Relaxed structures: Fm-3m Pt(110) on P4/mcc NbTe4(110)

6 cells of Pt(110) on 1 of NbTe4(110), with [1-1-1] along [001]; the film is strained by +1.1% and −3.9% in the plane and +2.7% along its normal. The learned potential PET-MAD placed the film on the substrate, for up to three pairs of terminations. DFT then relaxed up to 6 Å on each side of the interface, with the rest of the substrate held and the rest of the film rigid, and the same atoms of each slab alone.

The interface (6 Nb, 54 Pt and 24 Te atoms), relaxed in r2SCAN+rVV10:
84
Lattice="6.8945 0 0 0 9.2626 0 0 0 40.32" pbc="T T F"
Te 3.449 0.589 7.126
Te 0.001 8.68 7.133
Te 0.004 1.968 8.112
Te 3.446 7.304 8.114
Nb 1.727 0.001 9.361
Nb 5.176 0.002 9.36
Te 3.448 2.227 10.041
Te 0.002 7.031 10.046
Te 6.893 0.85 11.533
Te 3.449 8.408 11.537
Te 6.893 3.738 11.611
Te 3.445 5.525 11.611
Te 3.447 2.468 12.955
Te 0 6.794 12.955
Nb 1.724 4.631 13.804
Nb 5.171 4.631 13.804
Te 0 2.468 14.652
Te 3.447 6.794 14.652
Te 3.445 3.744 15.95
Te 6.889 5.515 15.958
Te 3.405 0.793 16.256
Te 6.889 8.464 16.261
Te 3.408 7.032 17.576
Te 6.883 2.185 17.651
Nb 5.126 0.011 18.396
Nb 1.708 9.242 18.451
Te 3.377 2.183 19.389
Te 6.872 7.154 19.437
Te 3.511 8.1 20.379
Te 6.541 1.132 20.699
Pt 1.872 0.217 21.792
Pt 4.072 1.814 21.869
Pt 6.478 3.355 21.94
Pt 6.493 7.87 21.908
Pt 1.85 4.834 22.041
Pt 4.149 6.302 21.99
Pt 1.849 2.516 23.344
Pt 4.14 4.059 23.314
Pt 6.457 5.59 23.289
Pt 4.116 8.696 23.329
Pt 6.426 0.976 23.408
Pt 1.835 7.143 23.373
Pt 4.11 1.737 24.75
Pt 1.832 0.197 24.763
Pt 6.417 3.306 24.8
Pt 1.836 4.83 24.842
Pt 4.147 6.357 24.795
Pt 6.438 7.911 24.757
Pt 6.42 0.974 26.208
Pt 1.828 2.501 26.209
Pt 4.138 4.039 26.202
Pt 6.426 5.621 26.2
Pt 1.843 7.163 26.226
Pt 4.141 8.683 26.192
Pt 1.838 0.201 27.644
Pt 4.136 1.745 27.644
Pt 6.434 3.288 27.644
Pt 1.838 4.832 27.644
Pt 4.136 6.376 27.644
Pt 6.434 7.92 27.644
Pt 6.434 0.972 29.049
Pt 1.838 2.516 29.049
Pt 4.136 4.06 29.049
Pt 6.434 5.604 29.049
Pt 1.838 7.147 29.049
Pt 4.136 8.691 29.049
Pt 1.84 0.2 30.485
Pt 4.138 1.744 30.485
Pt 6.436 3.288 30.485
Pt 1.84 4.831 30.485
Pt 4.138 6.375 30.485
Pt 6.436 7.919 30.485
Pt 6.438 0.971 31.979
Pt 1.842 2.514 31.979
Pt 4.14 4.058 31.979
Pt 6.438 5.602 31.979
Pt 1.842 7.146 31.979
Pt 4.14 8.69 31.979
Pt 1.842 0.198 33.238
Pt 4.14 1.742 33.238
Pt 6.438 3.286 33.238
Pt 1.842 4.83 33.238
Pt 4.14 6.373 33.238
Pt 6.438 7.917 33.238

The slab of P4/mcc NbTe4(110) alone (6 Nb and 24 Te atoms), relaxed in r2SCAN+rVV10:
30
Lattice="6.8945 0 0 0 9.2626 0 0 0 26.88" pbc="T T F"
Te 3.449 0.589 6.776
Te 0.001 8.68 6.783
Te 0.004 1.968 7.762
Te 3.446 7.304 7.764
Nb 1.727 0.001 9.011
Nb 5.176 0.002 9.011
Te 3.448 2.227 9.691
Te 0.002 7.031 9.696
Te 6.893 0.85 11.184
Te 3.449 8.408 11.187
Te 6.893 3.738 11.261
Te 3.445 5.525 11.261
Te 3.447 2.468 12.605
Te 0 6.794 12.605
Nb 1.724 4.631 13.454
Nb 5.171 4.631 13.454
Te 0 2.468 14.303
Te 3.447 6.794 14.303
Te 3.447 3.718 15.599
Te 0 5.547 15.598
Te 3.445 0.802 15.776
Te 6.892 8.463 15.778
Te 6.893 2.209 17.223
Te 3.445 7.058 17.224
Nb 1.724 0.004 17.947
Nb 5.168 0.003 17.947
Te 3.446 2 19.195
Te 6.893 7.273 19.199
Te 6.893 0.534 20.174
Te 3.446 8.741 20.176

The strained slab of Fm-3m Pt(110) alone (54 Pt atoms), relaxed in r2SCAN+rVV10:
54
Lattice="6.8945 0 0 0 9.2626 0 0 0 25.6" pbc="T T F"
Pt 1.842 0.205 7.225
Pt 4.14 1.748 7.225
Pt 6.438 3.292 7.225
Pt 1.842 4.836 7.225
Pt 4.14 6.38 7.225
Pt 6.438 7.923 7.225
Pt 6.437 0.977 8.47
Pt 1.841 2.52 8.47
Pt 4.139 4.064 8.47
Pt 6.437 5.608 8.47
Pt 1.841 7.152 8.47
Pt 4.139 8.695 8.47
Pt 1.839 0.205 9.976
Pt 4.137 1.748 9.976
Pt 6.435 3.292 9.976
Pt 1.839 4.836 9.976
Pt 4.137 6.38 9.976
Pt 6.435 7.923 9.976
Pt 6.434 0.977 11.373
Pt 1.838 2.521 11.373
Pt 4.136 4.064 11.373
Pt 6.434 5.608 11.373
Pt 1.838 7.152 11.373
Pt 4.136 8.696 11.373
Pt 1.839 0.205 12.806
Pt 4.137 1.749 12.806
Pt 6.435 3.293 12.806
Pt 1.839 4.837 12.806
Pt 4.137 6.38 12.806
Pt 6.435 7.924 12.806
Pt 6.435 0.977 14.211
Pt 1.839 2.521 14.211
Pt 4.137 4.064 14.211
Pt 6.435 5.608 14.211
Pt 1.839 7.152 14.211
Pt 4.137 8.696 14.211
Pt 1.84 0.205 15.647
Pt 4.139 1.748 15.647
Pt 6.437 3.292 15.647
Pt 1.84 4.836 15.647
Pt 4.139 6.38 15.647
Pt 6.437 7.923 15.647
Pt 6.439 0.975 17.141
Pt 1.842 2.519 17.141
Pt 4.141 4.063 17.141
Pt 6.439 5.606 17.141
Pt 1.842 7.15 17.141
Pt 4.141 8.694 17.141
Pt 1.843 0.203 18.4
Pt 4.141 1.746 18.4
Pt 6.439 3.29 18.4
Pt 1.843 4.834 18.4
Pt 4.141 6.378 18.4
Pt 6.439 7.922 18.4
